Relaxed structures: Fm-3m LaSe(100) on P6/mmm TiB2(10-12)

2 cells of LaSe(100) on 2 of TiB2(10-12), with [010] along [1-210]; the film is strained by +1.1% and −0.5% in the plane and +0.1% along its normal. The learned potential PET-MAD placed the film on the substrate, for up to three pairs of terminations. DFT then relaxed up to 6 Å on each side of the interface, with the rest of the substrate held and the rest of the film rigid, and the same atoms of each slab alone.

The interface (32 B, 8 La, 8 Se and 16 Ti atoms), relaxed in r2SCAN+rVV10:
64
Lattice="6.0529 0 0 0 6.1514 0 0 0 34.56" pbc="T T F"
B 0.001 4.304 6.567
B 3.028 4.304 6.567
B 1.514 5.074 6.854
B 4.54 5.074 6.854
Ti 1.513 2.868 7.272
Ti 4.54 2.868 7.272
B 1.513 0.475 7.678
B 4.54 0.475 7.678
B -0.001 1.223 8.11
B 3.026 1.223 8.11
Ti 0 5.091 8.666
Ti 3.026 5.091 8.666
B 0 2.712 9.097
B 3.026 2.712 9.097
B 1.512 3.469 9.549
B 4.539 3.469 9.549
Ti 1.513 1.142 10
Ti 4.539 1.142 10
B 1.513 4.961 10.468
B 4.54 4.961 10.468
B -0.001 5.706 10.921
B 3.026 5.706 10.921
Ti 0 3.369 11.373
Ti 3.026 3.369 11.373
B 0 1.043 11.839
B 3.026 1.043 11.839
B 1.513 1.79 12.286
B 4.539 1.791 12.286
Ti 1.513 5.609 12.75
Ti 4.539 5.614 12.754
B 1.513 3.279 13.197
B 4.539 3.277 13.208
B 3.032 4.027 13.658
B 6.046 4.027 13.658
Ti 3.034 1.7 14.122
Ti 6.045 1.7 14.122
B 3.031 5.512 14.595
B 6.047 5.512 14.595
B 1.513 0.12 15.02
B 4.539 0.105 15.056
Ti 1.513 3.936 15.405
Ti 4.539 3.908 15.521
B 1.513 1.667 15.946
B 4.539 1.628 16.013
B 0.006 2.358 16.378
B 3.019 2.358 16.378
Ti 0.056 0.1 16.769
Ti 2.969 0.1 16.769
La 1.512 3.682 18.532
Se 4.539 4.783 18.582
La 4.539 1.71 18.879
Se 1.512 0.617 18.967
La 4.537 4.297 21.735
Se 1.511 4.268 21.792
La 1.511 1.198 21.858
Se 4.537 1.203 21.889
Se 1.51 1.197 24.843
Se 4.536 4.273 24.843
La 4.537 1.198 24.889
La 1.511 4.274 24.889
La 1.507 1.203 27.74
La 4.533 4.278 27.74
Se 4.534 1.203 28.035
Se 1.508 4.278 28.035

The strained slab of Fm-3m LaSe(100) alone (8 La and 8 Se atoms), relaxed in r2SCAN+rVV10:
16
Lattice="6.0529 0 0 0 6.1514 0 0 0 22.4" pbc="T T F"
Se 1.506 1.233 6.499
Se 4.532 4.309 6.499
La 4.533 1.233 6.807
La 1.506 4.308 6.807
La 1.507 1.23 9.64
La 4.534 4.306 9.64
Se 4.534 1.23 9.721
Se 1.508 4.306 9.721
Se 1.508 1.229 12.686
La 4.535 1.23 12.732
La 1.509 4.305 12.732
Se 4.534 4.304 12.686
La 1.505 1.234 15.583
La 4.531 4.309 15.583
Se 4.532 1.234 15.877
Se 1.506 4.309 15.877

The interface (32 B, 8 La, 8 Se and 16 Ti atoms), relaxed in r2SCAN+rVV10:
64
Lattice="6.0529 0 0 0 6.1514 0 0 0 35.84" pbc="T T F"
Ti 3.025 0.588 6.776
Ti 6.051 0.588 6.776
B 0 4.386 7.212
B 3.026 4.386 7.212
B 1.514 5.12 7.461
B 4.54 5.12 7.461
Ti 1.512 2.854 8.069
Ti 4.539 2.854 8.069
B 1.513 0.482 8.495
B 4.539 0.482 8.495
B 3.026 1.237 8.952
B 6.052 1.237 8.952
Ti 0 5.062 9.456
Ti 3.027 5.062 9.456
B 0 2.721 9.899
B 3.026 2.721 9.899
B 1.513 3.473 10.335
B 4.539 3.473 10.335
Ti 1.513 1.133 10.795
Ti 4.54 1.133 10.795
B 1.513 4.958 11.261
B 4.54 4.958 11.261
B 0 5.7 11.708
B 3.026 5.7 11.708
Ti 0 3.364 12.17
Ti 3.026 3.363 12.173
B 0 1.029 12.634
B 3.026 1.029 12.63
B 1.512 1.777 13.078
B 4.541 1.777 13.078
Ti 1.514 5.604 13.563
Ti 4.538 5.604 13.563
B 1.513 3.268 13.998
B 4.539 3.268 13.998
B 3.026 4.03 14.447
B 0 4.027 14.457
Ti 3.026 1.655 14.892
Ti 6.052 1.654 14.896
B 3.027 5.503 15.45
B 0 5.503 15.458
B 1.518 0.091 15.923
B 4.536 0.091 15.924
Ti 1.523 3.87 16.203
Ti 4.529 3.871 16.204
B 1.512 1.649 16.77
B 4.54 1.647 16.775
B 3.025 2.424 16.963
B 6.051 2.445 17.062
La 0.016 5.99 18.416
La 3.068 2.554 19.515
Se 3.056 5.64 19.696
Se 0.041 2.632 19.968
Se 3.062 2.566 22.738
Se 0.035 5.644 22.768
La 3.061 5.638 22.754
La 0.036 2.565 22.857
Se 0.035 2.571 25.825
Se 3.061 5.646 25.825
La 3.062 2.572 25.872
La 0.035 5.648 25.872
La 0.032 2.576 28.723
La 3.058 5.652 28.723
Se 3.059 2.576 29.017
Se 0.033 5.652 29.017
